Relaxed structures from a DFT study of As on Ga's site at the As core of the 90° Shockley partial in GaAs (F-43m)

They can include metastable forms and reference structures, such as a clean host or a free molecule. Learned potentials proposed many of the starting structures, and made any amorphous part.

The defect in the dipole's cell (As289Ga287), relaxed in r2SCAN:
576
Lattice="19.6274 -19.6999 0.0151 21.968 19.6999 -0.0305 0 0 16.0337" pbc="T T T"
As 20.429 -16.823 0.013
Ga 22.721 -15.995 0.011
As 15.682 -13.528 0.014
As 22.625 -13.537 0.007
Ga 18.005 -12.708 0.014
As 10.983 -10.244 0.027
As 17.976 -10.248 0.008
Ga 20.297 -9.433 0.004
As 20.336 -6.974 0.003
Ga 29.51 -6.183 0.008
Ga 8.598 -6.112 0.019
Ga 15.71 -6.14 0.001
Ga 22.654 -6.149 -0.003
As 8.504 -3.657 0.018
As 22.781 -3.69 -0.004
As 29.563 -3.719 0.009
Ga 3.807 -2.862 0.014
Ga 18.196 -2.874 0
As 18.527 -0.431 0.001
Ga 1.097 0.417 0.024
Ga 20.842 0.421 -0.01
As 35.441 2.831 0.011
As 21.14 2.868 -0.002
As 28.161 2.901 0.006
Ga 16.642 3.737 -0.002
Ga 23.469 3.71 0.004
Ga 37.754 3.712 -0.006
As 30.595 6.128 0.048
As 16.716 6.172 0
As 23.583 6.165 0.001
Ga 19.006 6.984 -0.006
Ga 25.91 6.986 0.011
Ga 32.939 6.968 0.008
As 19.028 9.431 -0.006
As 25.948 9.445 0.001
Ga 14.43 10.207 -0.001
Ga 21.323 10.264 -0.011
Ga 28.274 10.268 0.016
As 14.402 12.656 0.02
As 21.282 12.719 -0.019
As 28.248 12.731 -0.004
Ga 23.583 13.547 -0.016
As 23.47 16.002 -0.025
As 3.44 -0.413 0.079
Ga 7.905 0.398 0.058
Ga 30.573 3.648 0.117
Ga 31.858 -2.961 0.158
Ga 13.885 0.611 0.269
As 32.428 -0.59 0.74
Ga 11.64 0.606 1.301
As 34.722 -0.608 1.755
Ga 12.183 -6.049 1.945
As 12.244 -3.568 1.853
As 10.968 2.929 1.892
Ga 8.704 7.009 1.94
As 16.977 -16.815 2.017
Ga 19.284 -15.985 2.019
As 19.171 -13.532 2.015
As 26.046 -13.506 1.986
Ga 14.473 -12.742 2.02
Ga 21.478 -12.715 2.01
As 14.47 -10.26 2.012
As 21.444 -10.259 2.006
As 28.308 -10.258 1.983
Ga 30.615 -9.507 1.989
Ga 9.82 -9.383 2.037
Ga 16.807 -9.433 2.015
Ga 23.746 -9.432 2.005
As 30.607 -7.077 1.992
As 16.848 -6.965 2.019
As 23.776 -6.979 2.003
As 9.832 -6.893 2.02
Ga 19.186 -6.154 2.01
Ga 26.08 -6.17 1.997
As 5.024 -3.666 2.025
As 19.316 -3.695 2.016
As 26.171 -3.712 1.998
Ga 35.102 -3.029 1.992
Ga 21.653 -2.859 2.002
Ga 28.468 -2.912 2.016
Ga 14.689 -2.813 1.98
As 28.767 -0.454 1.972
As 21.939 -0.409 2.004
Ga 17.498 0.399 2.033
Ga 24.276 0.433 1.97
Ga 39.254 0.431 1.973
As 4.236 2.873 2
As 17.72 2.853 1.999
As 24.627 2.879 2.004
Ga 34.15 3.576 2.019
Ga 20.019 3.692 2.006
Ga 26.995 3.701 2.03
Ga 6.49 3.753 1.96
Ga 13.211 3.814 1.965
As 20.132 6.148 1.998
As 34.101 6.077 2.003
As 13.27 6.234 1.993
As 27.081 6.163 2.021
Ga 15.574 6.979 1.995
Ga 22.437 6.987 2.004
As 15.582 9.418 1.999
As 22.476 9.445 1.996
As 29.463 9.443 2.024
Ga 17.871 10.238 1.992
Ga 24.788 10.277 2.003
As 17.831 12.687 1.985
As 24.763 12.737 1.992
Ga 20.115 13.526 1.983
Ga 27.081 13.574 2.002
As 19.992 15.979 1.967
Ga 22.275 16.819 1.973
As 21.943 19.275 1.986
Ga 32.891 -6.297 2.072
Ga 7.345 -2.789 2.063
As 15.207 -0.404 2.061
Ga 4.642 0.424 2.066
Ga 29.433 6.958 2.06
As 32.849 -3.865 2.176
As 7.026 -0.337 2.202
As 31.7 2.781 2.159
Ga 31.017 0.408 2.473
As 11.75 -0.362 3.631
Ga 11.192 -2.751 3.913
As 38.063 -0.43 3.922
Ga 27.638 0.409 3.936
Ga 35.678 0.413 3.901
Ga 9.856 3.798 3.921
As 9.846 6.23 3.937
As 20.436 -16.823 4.021
Ga 22.729 -15.995 4.022
As 15.675 -13.544 4.02
As 22.619 -13.545 4.014
Ga 17.999 -12.719 4.017
Ga 24.91 -12.723 4.006
As 10.984 -10.262 4.033
As 17.975 -10.26 4.014
As 24.868 -10.276 4.005
Ga 27.163 -9.479 3.993
Ga 13.308 -9.387 4.009
Ga 20.295 -9.442 4.011
As 20.335 -6.985 4.01
As 27.163 -7.045 4
As 13.329 -6.899 3.985
Ga 29.47 -6.331 3.999
Ga 22.647 -6.154 4.006
Ga 15.688 -6.111 4.022
Ga 8.675 -5.997 4.03
As 29.462 -3.914 3.995
As 36.235 -3.772 4.01
As 22.768 -3.698 4.007
As 15.786 -3.646 4.031
As 8.699 -3.49 4.032
Ga 3.782 -2.874 4.015
Ga 18.171 -2.855 4.021
Ga 25.079 -2.871 4.004
As 3.435 -0.42 4.018
As 25.338 -0.418 3.99
Ga 1.116 0.421 3.996
Ga 14.048 0.39 4.045
Ga 20.853 0.419 4.04
As 28.141 2.835 4.046
As 14.283 2.862 3.952
As 21.151 2.87 4.01
As 35.408 2.856 4.01
As 7.572 2.997 3.988
Ga 16.581 3.666 3.991
Ga 23.48 3.708 4.009
Ga 37.748 3.698 3.986
As 16.688 6.117 3.988
As 23.594 6.17 4.007
Ga 32.941 6.944 4.02
Ga 12.137 7.012 3.994
Ga 18.982 6.954 3.997
Ga 25.921 7.004 4.018
As 12.13 9.441 3.995
As 19.016 9.407 3.989
As 25.968 9.47 4.008
Ga 14.44 10.186 4.01
Ga 21.311 10.25 3.996
Ga 28.301 10.309 4.019
As 14.424 12.619 4.033
As 21.275 12.706 3.984
As 28.307 12.792 4.002
Ga 16.69 13.478 3.997
Ga 23.574 13.537 3.99
As 23.452 15.99 3.978
Ga 18.848 16.818 3.969
As 18.512 -0.412 4.083
As 30.595 6.098 4.089
Ga 31.673 -3.04 4.204
Ga 30.565 3.609 4.162
Ga 8.065 0.607 4.288
As 31.148 -0.641 4.785
Ga 10.303 0.595 5.326
As 28.849 -0.62 5.791
As 34.759 -0.491 5.95
Ga 39.24 0.418 5.936
As 10.937 2.918 5.902
As 16.954 -16.826 6.023
Ga 19.268 -15.998 6.024
As 19.16 -13.542 6.024
As 26.043 -13.506 6.023
Ga 14.506 -12.706 6.025
Ga 21.469 -12.725 6.021
As 21.434 -10.269 6.018
As 28.311 -10.264 5.995
As 14.487 -10.237 6.01
Ga 30.613 -9.491 6.018
Ga 9.819 -9.391 6.035
Ga 16.82 -9.426 6.018
Ga 23.736 -9.445 6.008
As 30.607 -7.06 6.023
As 16.862 -6.966 6.012
As 23.762 -6.994 6.012
As 9.83 -6.9 6.031
Ga 32.903 -6.303 6.048
Ga 19.197 -6.154 6.015
Ga 26.066 -6.203 6.008
Ga 12.178 -6.052 6.009
As 26.138 -3.756 6.016
As 4.996 -3.695 6.013
As 19.33 -3.7 6.014
As 12.23 -3.566 6.005
Ga 28.436 -3.027 5.99
Ga 35.082 -2.952 6.001
Ga 21.668 -2.864 6.019
Ga 7.304 -2.809 6.014
As 21.986 -0.417 6.027
Ga 24.304 0.439 6.016
As 4.231 2.877 6.014
As 17.692 2.857 6.008
As 24.618 2.885 6.02
Ga 13.228 3.703 5.965
Ga 20.007 3.686 6.006
Ga 26.973 3.705 6.022
Ga 6.496 3.754 6.018
As 20.121 6.145 6.005
As 34.152 6.144 6.023
As 13.256 6.152 5.981
As 27.076 6.166 6.026
Ga 15.563 6.921 5.99
Ga 8.708 6.996 5.958
Ga 22.43 6.98 6.007
As 15.594 9.353 5.986
As 22.468 9.438 6.002
As 29.458 9.452 6.03
Ga 17.876 10.207 5.993
Ga 24.781 10.267 6.008
As 17.853 12.653 5.98
As 24.749 12.724 5.997
Ga 20.125 13.526 5.985
Ga 27.066 13.552 5.998
As 20.012 15.984 5.972
Ga 22.29 16.828 5.983
As 21.966 19.286 5.969
As 32.872 -3.867 6.13
Ga 14.643 -2.785 6.056
As 6.743 -0.401 6.094
Ga 4.463 0.414 6.056
Ga 17.312 0.414 6.074
Ga 34.227 3.676 6.059
Ga 29.422 6.974 6.064
As 14.922 -0.335 6.197
As 31.902 2.803 6.184
Ga 32.526 0.408 6.518
As 10.193 -0.39 7.635
Ga 10.815 -2.775 7.912
Ga 27.906 0.426 7.935
Ga 35.91 0.366 7.911
Ga 9.869 3.763 7.923
As 20.428 -16.825 8.03
Ga 22.72 -15.997 8.028
As 15.678 -13.536 8.033
As 22.623 -13.54 8.024
Ga 18.001 -12.712 8.031
Ga 24.906 -12.681 8.014
As 10.983 -10.251 8.043
As 17.975 -10.251 8.027
As 24.881 -10.237 8.013
Ga 13.317 -9.415 8.018
Ga 20.296 -9.434 8.024
Ga 27.185 -9.441 7.998
As 20.337 -6.975 8.025
As 27.209 -6.992 8.011
As 13.359 -6.943 7.992
Ga 29.513 -6.207 8.023
Ga 8.596 -6.113 8.035
Ga 15.709 -6.141 8.018
Ga 22.656 -6.149 8.022
As 36.252 -3.817 7.969
As 8.502 -3.657 8.034
As 15.835 -3.686 8.012
As 22.791 -3.689 8.029
As 29.581 -3.75 8.029
Ga 3.807 -2.863 8.031
Ga 18.195 -2.871 8.018
Ga 25.118 -2.859 8.028
As 18.526 -0.427 8.016
As 25.511 -0.415 7.957
As 38.215 -0.444 7.973
Ga 1.097 0.416 8.042
Ga 20.842 0.422 8.002
As 35.438 2.81 8.042
As 7.625 2.876 7.999
As 21.138 2.871 8.014
As 28.184 2.865 8.004
As 14.356 2.993 8.004
Ga 16.639 3.739 8.012
Ga 23.468 3.712 8.018
Ga 37.749 3.704 8.014
As 9.838 6.197 7.957
As 16.712 6.172 8.01
As 23.58 6.167 8.016
Ga 12.136 6.965 7.984
Ga 19.002 6.985 8.01
Ga 25.909 6.985 8.026
Ga 32.938 6.959 8.026
As 12.136 9.394 7.99
As 19.025 9.432 8.008
As 25.946 9.445 8.017
Ga 14.454 10.121 7.985
Ga 21.32 10.265 8.005
Ga 28.272 10.267 8.031
As 14.457 12.539 7.974
As 21.281 12.72 7.997
As 28.246 12.73 8.011
Ga 16.709 13.441 7.978
Ga 23.582 13.548 8.002
As 23.47 16.003 7.992
Ga 18.862 16.793 7.981
As 3.44 -0.414 8.096
Ga 7.903 0.395 8.074
Ga 30.589 3.611 8.134
As 30.603 6.101 8.064
Ga 31.902 -3.055 8.217
Ga 13.881 0.612 8.286
As 32.393 -0.659 8.828
Ga 11.638 0.604 9.319
As 34.703 -0.667 9.783
As 12.242 -3.567 9.868
As 10.966 2.926 9.91
As 16.981 -16.818 10.035
Ga 19.286 -15.984 10.036
As 19.173 -13.532 10.032
As 26.042 -13.51 10.003
Ga 14.473 -12.743 10.039
Ga 21.48 -12.712 10.027
As 14.471 -10.26 10.029
As 21.45 -10.257 10.024
As 28.301 -10.271 9.998
Ga 30.608 -9.537 10.008
Ga 9.819 -9.382 10.05
Ga 16.807 -9.432 10.033
Ga 23.753 -9.427 10.023
As 30.616 -7.112 10
As 16.848 -6.964 10.036
As 23.789 -6.974 10.024
As 9.831 -6.892 10.034
Ga 32.95 -6.513 10.013
Ga 19.186 -6.153 10.029
Ga 26.095 -6.165 10.016
Ga 12.182 -6.048 9.96
As 5.022 -3.666 10.043
As 19.314 -3.693 10.034
As 26.219 -3.71 10.039
Ga 35.12 -3.094 9.987
Ga 21.651 -2.857 10.02
Ga 28.525 -2.896 10.032
Ga 14.687 -2.811 9.995
As 21.958 -0.407 10.001
As 28.788 -0.448 10.019
Ga 17.496 0.405 10.048
Ga 24.305 0.434 9.952
Ga 39.26 0.427 9.996
As 4.234 2.871 10.017
As 17.715 2.861 10.018
As 24.633 2.879 10.011
Ga 34.148 3.575 10.045
Ga 6.488 3.749 9.977
Ga 20.016 3.696 10.021
Ga 27.006 3.683 10.031
Ga 13.209 3.811 9.983
As 34.102 6.077 10.021
As 13.27 6.229 10.011
As 20.127 6.151 10.016
As 27.086 6.151 10.025
Ga 8.699 6.998 9.958
Ga 15.579 6.963 10.017
Ga 22.434 6.989 10.02
As 15.588 9.394 10.02
As 22.472 9.447 10.014
As 29.464 9.439 10.035
Ga 17.873 10.229 10.013
Ga 24.785 10.277 10.019
As 17.837 12.678 10.007
As 24.76 12.737 10.01
Ga 20.119 13.522 10.003
Ga 27.079 13.574 10.018
As 20.005 15.975 9.993
Ga 22.283 16.819 9.996
As 21.949 19.274 10.007
As 32.951 -4.138 10.093
Ga 7.344 -2.79 10.081
As 15.206 -0.402 10.076
Ga 4.643 0.423 10.084
Ga 29.436 6.953 10.067
As 7.026 -0.338 10.22
As 31.713 2.754 10.189
Ga 31.026 0.382 10.633
As 11.751 -0.363 11.649
Ga 11.192 -2.751 11.93
As 38.059 -0.432 11.941
Ga 35.669 0.403 11.906
Ga 9.855 3.795 11.939
As 20.441 -16.819 12.038
Ga 22.734 -15.988 12.039
As 15.678 -13.542 12.037
As 22.628 -13.534 12.031
Ga 18.002 -12.717 12.033
Ga 24.92 -12.707 12.023
As 10.985 -10.252 12.047
As 17.978 -10.258 12.031
As 24.89 -10.252 12.022
Ga 13.31 -9.382 12.024
Ga 20.298 -9.44 12.027
Ga 27.19 -9.444 12.008
As 20.338 -6.983 12.026
As 27.22 -6.993 12.014
As 13.329 -6.894 12
Ga 29.548 -6.276 12.01
Ga 22.651 -6.151 12.022
Ga 15.687 -6.108 12.037
Ga 8.675 -5.997 12.045
As 29.625 -3.812 12.034
As 36.238 -3.779 12.032
As 22.772 -3.696 12.02
As 15.783 -3.643 12.046
As 8.699 -3.49 12.048
Ga 3.782 -2.875 12.036
Ga 18.166 -2.852 12.034
Ga 25.085 -2.868 12.02
As 31.899 -2.872 12.046
As 3.438 -0.421 12.036
As 25.307 -0.413 11.994
Ga 1.122 0.425 12.015
Ga 20.862 0.421 12.042
Ga 27.589 0.436 11.951
As 14.283 2.863 11.971
As 21.152 2.871 12.021
As 35.413 2.854 12.025
As 7.571 2.996 12.006
Ga 16.58 3.672 12.016
Ga 23.483 3.706 12.019
Ga 37.751 3.698 12.001
As 16.684 6.125 12.022
As 9.845 6.226 11.954
As 23.595 6.168 12.019
Ga 12.137 7.003 12.014
Ga 18.981 6.954 12.019
Ga 25.924 6.997 12.025
Ga 32.942 6.956 12.031
As 12.133 9.43 12.015
As 19.013 9.407 12.014
As 25.969 9.466 12.019
Ga 14.453 10.15 12.043
Ga 21.309 10.249 12.017
Ga 28.301 10.308 12.03
As 21.273 12.705 12.009
As 28.307 12.791 12.017
Ga 16.695 13.469 12.02
Ga 23.573 13.535 12.011
As 23.453 15.989 12.002
Ga 18.849 16.818 11.988
As 18.518 -0.409 12.092
Ga 14.05 0.391 12.063
As 28.145 2.849 12.059
As 30.596 6.112 12.099
As 14.442 12.572 12.052
Ga 30.576 3.627 12.172
Ga 8.065 0.606 12.306
As 30.943 -0.598 13.024
Ga 10.304 0.595 13.343
As 28.677 -0.489 13.919
As 34.708 -0.464 13.947
Ga 39.242 0.421 13.948
As 10.938 2.918 13.921
As 16.958 -16.822 14.038
Ga 19.272 -15.994 14.04
As 19.165 -13.538 14.041
As 26.044 -13.502 14.04
Ga 14.518 -12.687 14.04
Ga 21.474 -12.719 14.037
As 21.442 -10.263 14.033
As 28.311 -10.259 14.013
As 14.493 -10.223 14.025
Ga 30.612 -9.495 14.033
Ga 16.825 -9.418 14.033
Ga 23.744 -9.436 14.023
As 30.603 -7.06 14.048
As 16.863 -6.961 14.027
As 23.776 -6.985 14.024
As 9.831 -6.896 14.047
Ga 32.893 -6.322 14.038
Ga 19.197 -6.152 14.029
Ga 26.083 -6.188 14.018
Ga 12.179 -6.05 14.026
As 4.998 -3.696 14.032
As 19.324 -3.698 14.025
As 26.178 -3.743 14.012
As 12.231 -3.564 14.022
Ga 21.659 -2.863 14.026
Ga 28.466 -2.921 14.017
Ga 35.069 -2.922 14
Ga 7.305 -2.809 14.032
As 21.972 -0.415 14.039
Ga 24.282 0.446 14.029
As 4.232 2.879 14.032
As 17.695 2.857 14.026
As 24.615 2.889 14.034
Ga 13.23 3.704 13.985
Ga 20.011 3.683 14.023
Ga 26.97 3.714 14.036
Ga 6.497 3.756 14.035
As 20.124 6.143 14.023
As 13.257 6.153 14.003
As 27.074 6.174 14.039
As 34.164 6.178 14.034
Ga 15.559 6.938 14.03
Ga 8.709 7 13.974
Ga 22.434 6.976 14.023
As 15.584 9.377 14.046
As 22.47 9.435 14.02
As 29.458 9.46 14.044
Ga 17.873 10.211 14.019
Ga 24.784 10.262 14.023
As 17.843 12.658 14.012
As 24.751 12.72 14.014
Ga 20.118 13.528 14.009
Ga 27.067 13.55 14.015
As 20.001 15.986 13.997
Ga 22.284 16.829 14.004
As 21.968 19.288 13.984
Ga 9.82 -9.386 14.051
As 32.85 -3.869 14.104
Ga 14.644 -2.783 14.073
As 6.745 -0.401 14.113
Ga 4.465 0.415 14.074
Ga 17.32 0.413 14.088
Ga 34.247 3.722 14.066
Ga 29.419 6.985 14.075
As 14.927 -0.334 14.213
As 31.918 2.895 14.204
Ga 32.486 0.512 14.516
As 10.195 -0.389 15.653
Ga 10.817 -2.775 15.93
Ga 35.905 0.39 15.89
Ga 9.871 3.769 15.939
Ga 24.908 -12.677 16.032
As 24.884 -10.232 16.031
Ga 13.319 -9.411 16.035
Ga 27.188 -9.433 16.018
As 27.21 -6.982 16.027
As 13.36 -6.94 16.009
As 36.204 -3.791 15.994
As 15.836 -3.685 16.029
Ga 25.102 -2.858 16.019
As 25.43 -0.406 16.004
As 38.206 -0.434 15.98
Ga 27.768 0.483 16.005
As 7.628 2.88 16.015
As 14.359 2.993 16.022
As 9.841 6.205 15.973
Ga 12.14 6.976 16.002
As 12.135 9.41 16.009
Ga 16.688 13.465 16.001
Ga 18.833 16.803 15.995
